Relaxed structures from a DFT study of AlBrI3 adsorbed on Al/Sc-terminated Al3Sc(111)

They can include metastable forms and reference structures, such as a clean host or a free molecule. Learned potentials proposed many of the starting structures, and made any amorphous part.

A slab (Al49BrI3Sc16), relaxed in rev-vdW-DF2 with the first 32 atoms held:
69
Lattice="11.5808 0 0 -5.7904 10.0292 0 0 0 27.5" pbc="T T F"
Sc 0 0 6
Al 2.895 0 6
Sc 5.79 0 6
Al 8.686 0 6
Al -1.448 2.507 6
Al 1.448 2.507 6
Al 4.343 2.507 6
Al 7.238 2.507 6
Sc -2.895 5.015 6
Al 0 5.015 6
Sc 2.895 5.015 6
Al 5.79 5.015 6
Al -4.343 7.522 6
Al -1.448 7.522 6
Al 1.448 7.522 6
Al 4.343 7.522 6
Al 1.448 0.836 8.364
Al 4.343 0.836 8.364
Al 7.238 0.836 8.364
Al 10.133 0.836 8.364
Sc 0 3.343 8.364
Al 2.895 3.343 8.364
Sc 5.79 3.343 8.364
Al 8.686 3.343 8.364
Al -1.448 5.85 8.364
Al 1.448 5.85 8.364
Al 4.343 5.85 8.364
Al 7.238 5.85 8.364
Sc -2.895 8.358 8.364
Al 0 8.358 8.364
Sc 2.895 8.358 8.364
Al 5.79 8.358 8.364
Sc 2.89 1.673 10.709
Sc 8.682 1.674 10.712
Sc -0.002 6.687 10.732
Sc 5.786 6.689 10.708
Al -0.004 1.713 10.771
Al 5.787 1.7 10.808
Al -1.453 4.164 10.756
Al 1.441 4.163 10.759
Al 4.358 4.17 10.8
Al 7.212 4.167 10.808
Al -2.91 6.702 10.764
Al 2.906 6.699 10.759
Al -4.313 9.176 10.765
Al -1.469 9.198 10.764
Al 1.458 9.205 10.756
Al 4.305 9.176 10.771
Sc 0.001 0 13.05
Al -0.007 4.917 13.066
Al -1.525 7.567 13.081
Al 1.528 7.577 13.066
Al -1.42 2.498 13.224
Al 1.423 2.487 13.236
Sc -2.87 5.031 13.18
Sc 2.865 5.032 13.18
Al -4.343 7.562 13.223
Al 4.349 7.553 13.236
Al -2.93 10.009 13.223
Sc -0.002 9.999 13.18
Al 2.917 10.01 13.224
Al 4.356 2.524 13.252
Al 7.224 2.516 13.27
Al 5.783 4.995 13.252
I -2.176 5.425 16.167
I 2.159 5.445 16.156
I 0.004 9.207 16.168
Al -0.013 6.697 16.921
Br -0.007 6.692 19.189

A slab (Al49BrI3Sc16), relaxed in rev-vdW-DF2 with the first 32 atoms held:
69
Lattice="11.5808 0 0 -5.7904 10.0292 0 0 0 27.5" pbc="T T F"
Sc 0 0 6
Al 2.895 0 6
Sc 5.79 0 6
Al 8.686 0 6
Al -1.448 2.507 6
Al 1.448 2.507 6
Al 4.343 2.507 6
Al 7.238 2.507 6
Sc -2.895 5.015 6
Al 0 5.015 6
Sc 2.895 5.015 6
Al 5.79 5.015 6
Al -4.343 7.522 6
Al -1.448 7.522 6
Al 1.448 7.522 6
Al 4.343 7.522 6
Al 1.448 0.836 8.364
Al 4.343 0.836 8.364
Al 7.238 0.836 8.364
Al 10.133 0.836 8.364
Sc 0 3.343 8.364
Al 2.895 3.343 8.364
Sc 5.79 3.343 8.364
Al 8.686 3.343 8.364
Al -1.448 5.85 8.364
Al 1.448 5.85 8.364
Al 4.343 5.85 8.364
Al 7.238 5.85 8.364
Sc -2.895 8.358 8.364
Al 0 8.358 8.364
Sc 2.895 8.358 8.364
Al 5.79 8.358 8.364
Sc 8.683 1.649 10.708
Sc 2.898 1.675 10.719
Al 1.447 4.153 10.724
Al 4.329 4.172 10.748
Al -4.324 9.198 10.734
Al 1.443 9.211 10.732
Al -0.01 1.726 10.771
Al 5.79 1.697 10.797
Al -1.468 4.153 10.763
Al 7.235 4.16 10.807
Al -2.892 6.681 10.751
Sc 0.014 6.676 10.77
Al 2.915 6.7 10.766
Sc 5.815 6.676 10.752
Al -1.461 9.202 10.759
Al 4.31 9.164 10.767
Sc 11.563 0.022 13.03
Al -0.055 4.833 13.055
Sc 2.833 5.02 13.131
Al -1.538 7.548 13.057
Al 1.52 7.62 13.059
Al 4.345 2.541 13.246
Al 7.21 2.483 13.211
Sc -2.894 5.036 13.201
Al 5.686 4.966 13.188
Al -4.346 7.645 13.19
Al 4.383 7.551 13.18
Al -2.974 10.028 13.178
Sc -0.031 10.01 13.179
Al 2.887 9.994 13.241
Al 1.422 2.482 13.259
Al 10.098 2.478 13.289
Al -0.824 6.184 15.43
Br 1.821 6.135 15.479
I 7.074 5.717 15.581
I -0.665 8.977 15.956
I -1.178 5.112 17.696

A slab (Al49BrI3Sc16), relaxed in rev-vdW-DF2 with the first 32 atoms held:
69
Lattice="11.5808 0 0 -5.7904 10.0292 0 0 0 27.5" pbc="T T F"
Sc 0 0 6
Al 2.895 0 6
Sc 5.79 0 6
Al 8.686 0 6
Al -1.448 2.507 6
Al 1.448 2.507 6
Al 4.343 2.507 6
Al 7.238 2.507 6
Sc -2.895 5.015 6
Al 0 5.015 6
Sc 2.895 5.015 6
Al 5.79 5.015 6
Al -4.343 7.522 6
Al -1.448 7.522 6
Al 1.448 7.522 6
Al 4.343 7.522 6
Al 1.448 0.836 8.364
Al 4.343 0.836 8.364
Al 7.238 0.836 8.364
Al 10.133 0.836 8.364
Sc 0 3.343 8.364
Al 2.895 3.343 8.364
Sc 5.79 3.343 8.364
Al 8.686 3.343 8.364
Al -1.448 5.85 8.364
Al 1.448 5.85 8.364
Al 4.343 5.85 8.364
Al 7.238 5.85 8.364
Sc -2.895 8.358 8.364
Al 0 8.358 8.364
Sc 2.895 8.358 8.364
Al 5.79 8.358 8.364
Sc 2.894 1.67 10.738
Sc 8.682 1.674 10.704
Sc -0.005 6.687 10.709
Sc 5.787 6.687 10.713
Al -0.016 1.687 10.76
Al 5.802 1.684 10.756
Al -1.417 4.162 10.767
Al 1.429 4.187 10.765
Al 4.35 4.195 10.755
Al 7.199 4.161 10.771
Al -2.899 6.729 10.773
Al 2.892 6.713 10.813
Al -4.349 9.177 10.755
Al -1.453 9.176 10.759
Al 1.464 9.183 10.801
Al 4.316 9.18 10.808
Al 4.428 2.571 13.05
Sc -2.896 5.019 13.049
Al 1.364 2.559 13.065
Al -2.904 9.922 13.068
Sc 0.023 0.022 13.175
Sc 5.761 0.023 13.175
Al 7.25 2.542 13.227
Al -1.453 2.552 13.213
Al -0.037 4.995 13.228
Sc 2.893 4.982 13.203
Al 5.812 4.996 13.23
Al -4.321 7.516 13.234
Al -1.466 7.504 13.247
Al 1.457 7.543 13.255
Al 4.329 7.535 13.273
Al 2.887 10.013 13.251
Br 2.882 4.195 16.017
I 0.727 0.616 16.14
I 5.024 0.637 16.125
Al 2.869 1.956 16.844
I 2.875 2.085 19.331

A slab (Al49BrI3Sc16), relaxed in rev-vdW-DF2 with the first 32 atoms held:
69
Lattice="11.5808 0 0 -5.7904 10.0292 0 0 0 27.5" pbc="T T F"
Sc 0 0 6
Al 2.895 0 6
Sc 5.79 0 6
Al 8.686 0 6
Al -1.448 2.507 6
Al 1.448 2.507 6
Al 4.343 2.507 6
Al 7.238 2.507 6
Sc -2.895 5.015 6
Al 0 5.015 6
Sc 2.895 5.015 6
Al 5.79 5.015 6
Al -4.343 7.522 6
Al -1.448 7.522 6
Al 1.448 7.522 6
Al 4.343 7.522 6
Al 1.448 0.836 8.364
Al 4.343 0.836 8.364
Al 7.238 0.836 8.364
Al 10.133 0.836 8.364
Sc 0 3.343 8.364
Al 2.895 3.343 8.364
Sc 5.79 3.343 8.364
Al 8.686 3.343 8.364
Al -1.448 5.85 8.364
Al 1.448 5.85 8.364
Al 4.343 5.85 8.364
Al 7.238 5.85 8.364
Sc -2.895 8.358 8.364
Al 0 8.358 8.364
Sc 2.895 8.358 8.364
Al 5.79 8.358 8.364
Sc 2.892 1.662 10.723
Al 5.769 1.691 10.735
Sc 0.014 6.688 10.736
Al 2.892 6.689 10.725
Sc 5.788 6.708 10.738
Al 4.322 9.213 10.746
Al 0.018 1.661 10.754
Sc 8.681 1.699 10.761
Al -1.425 4.167 10.764
Al 1.449 4.165 10.779
Al 4.359 4.168 10.808
Al 7.231 4.18 10.759
Al -2.882 6.68 10.762
Al -4.317 9.181 10.762
Al -1.495 9.16 10.774
Al 1.471 9.199 10.751
Sc 5.756 0.007 13.036
Al 4.221 7.551 13.009
Al -0.025 4.946 13.088
Al -4.245 7.47 13.133
Sc 5.792 9.951 13.136
Al 8.634 0.006 13.204
Al -1.337 2.432 13.215
Al 7.095 2.471 13.154
Sc 2.877 5.049 13.174
Al 5.788 4.998 13.166
Sc 8.701 4.963 13.156
Al 1.446 7.64 13.182
Al -2.9 9.983 13.234
Al 1.427 2.471 13.254
Al 4.318 2.511 13.279
Al -1.448 7.516 13.29
Br 8.859 3.349 15.293
Al 4.756 5.871 15.456
I 5.635 8.494 15.826
I 2.088 5.755 15.994
I 5.761 4.691 17.457

A slab (Al49BrI3Sc16), relaxed in rev-vdW-DF2 with the first 32 atoms held:
69
Lattice="11.5808 0 0 -5.7904 10.0292 0 0 0 27.5" pbc="T T F"
Sc 0 0 6
Al 2.895 0 6
Sc 5.79 0 6
Al 8.686 0 6
Al -1.448 2.507 6
Al 1.448 2.507 6
Al 4.343 2.507 6
Al 7.238 2.507 6
Sc -2.895 5.015 6
Al 0 5.015 6
Sc 2.895 5.015 6
Al 5.79 5.015 6
Al -4.343 7.522 6
Al -1.448 7.522 6
Al 1.448 7.522 6
Al 4.343 7.522 6
Al 1.448 0.836 8.364
Al 4.343 0.836 8.364
Al 7.238 0.836 8.364
Al 10.133 0.836 8.364
Sc 0 3.343 8.364
Al 2.895 3.343 8.364
Sc 5.79 3.343 8.364
Al 8.686 3.343 8.364
Al -1.448 5.85 8.364
Al 1.448 5.85 8.364
Al 4.343 5.85 8.364
Al 7.238 5.85 8.364
Sc -2.895 8.358 8.364
Al 0 8.358 8.364
Sc 2.895 8.358 8.364
Al 5.79 8.358 8.364
Sc 2.886 1.671 10.709
Sc 8.685 1.671 10.7
Al 4.338 4.181 10.746
Sc -0.005 6.689 10.722
Sc 5.787 6.693 10.709
Al -0.005 1.716 10.77
Al 5.788 1.679 10.753
Al -1.431 4.176 10.791
Al 1.419 4.173 10.797
Al 7.231 4.176 10.752
Al -2.89 6.711 10.792
Al 2.886 6.714 10.798
Al -4.315 9.178 10.764
Al -1.467 9.178 10.793
Al 1.458 9.18 10.79
Al 4.302 9.175 10.77
Sc 11.578 0.002 13.056
Al 4.383 2.538 13.066
Al 7.21 2.525 13.083
Al 5.781 4.964 13.066
Sc 5.789 0.036 13.188
Al -1.417 2.505 13.218
Al 1.406 2.497 13.229
Sc 2.92 4.999 13.192
Sc 8.653 5 13.188
Al -4.328 7.57 13.21
Al 4.333 7.56 13.232
Al -2.928 9.996 13.213
Al 2.914 10.001 13.214
Al -0.012 4.987 13.253
Al -1.466 7.533 13.269
Al 1.466 7.545 13.254
I 5.767 0.837 16.18
I 3.568 4.605 16.181
I 7.926 4.662 16.179
Al 5.764 3.36 16.916
Br 5.766 3.358 19.186

A slab (Al49BrI3Sc16), relaxed in rev-vdW-DF2 with the first 32 atoms held:
69
Lattice="11.5808 0 0 -5.7904 10.0292 0 0 0 27.5" pbc="T T F"
Sc 0 0 6
Al 2.895 0 6
Sc 5.79 0 6
Al 8.686 0 6
Al -1.448 2.507 6
Al 1.448 2.507 6
Al 4.343 2.507 6
Al 7.238 2.507 6
Sc -2.895 5.015 6
Al 0 5.015 6
Sc 2.895 5.015 6
Al 5.79 5.015 6
Al -4.343 7.522 6
Al -1.448 7.522 6
Al 1.448 7.522 6
Al 4.343 7.522 6
Al 1.448 0.836 8.364
Al 4.343 0.836 8.364
Al 7.238 0.836 8.364
Al 10.133 0.836 8.364
Sc 0 3.343 8.364
Al 2.895 3.343 8.364
Sc 5.79 3.343 8.364
Al 8.686 3.343 8.364
Al -1.448 5.85 8.364
Al 1.448 5.85 8.364
Al 4.343 5.85 8.364
Al 7.238 5.85 8.364
Sc -2.895 8.358 8.364
Al 0 8.358 8.364
Sc 2.895 8.358 8.364
Al 5.79 8.358 8.364
Al 5.765 1.663 10.741
Sc 8.669 1.685 10.721
Al 1.419 4.174 10.737
Sc -0.002 6.678 10.722
Sc 5.776 6.677 10.694
Al -1.42 9.175 10.747
Sc 2.877 1.65 10.775
Al -0.005 1.671 10.76
Al -1.435 4.176 10.773
Al 4.359 4.152 10.759
Al 7.205 4.179 10.758
Al -2.9 6.7 10.811
Al 2.89 6.736 10.77
Al -4.331 9.159 10.785
Al 1.462 9.18 10.795
Al 4.357 9.185 10.753
Al 7.106 2.509 13.043
Sc 2.882 5.03 13.034
Al -1.399 2.47 13.069
Al -2.846 9.886 13.12
Al 2.923 9.972 13.11
Al 1.421 2.62 13.207
Al 4.327 2.563 13.193
Sc 8.66 4.938 13.165
Al -0.005 4.987 13.25
Al 5.732 4.99 13.203
Al 4.319 7.504 13.233
Al 7.238 7.457 13.209
Sc -5.776 10.005 13.183
Sc 0.01 10.027 13.217
Al -1.475 7.473 13.263
Al 1.468 7.51 13.251
Br 1.453 0.836 15.277
Al 7.861 0.745 15.443
I 8.503 3.425 15.843
I 5.367 0.348 16.203
I 3.576 9.575 17.109
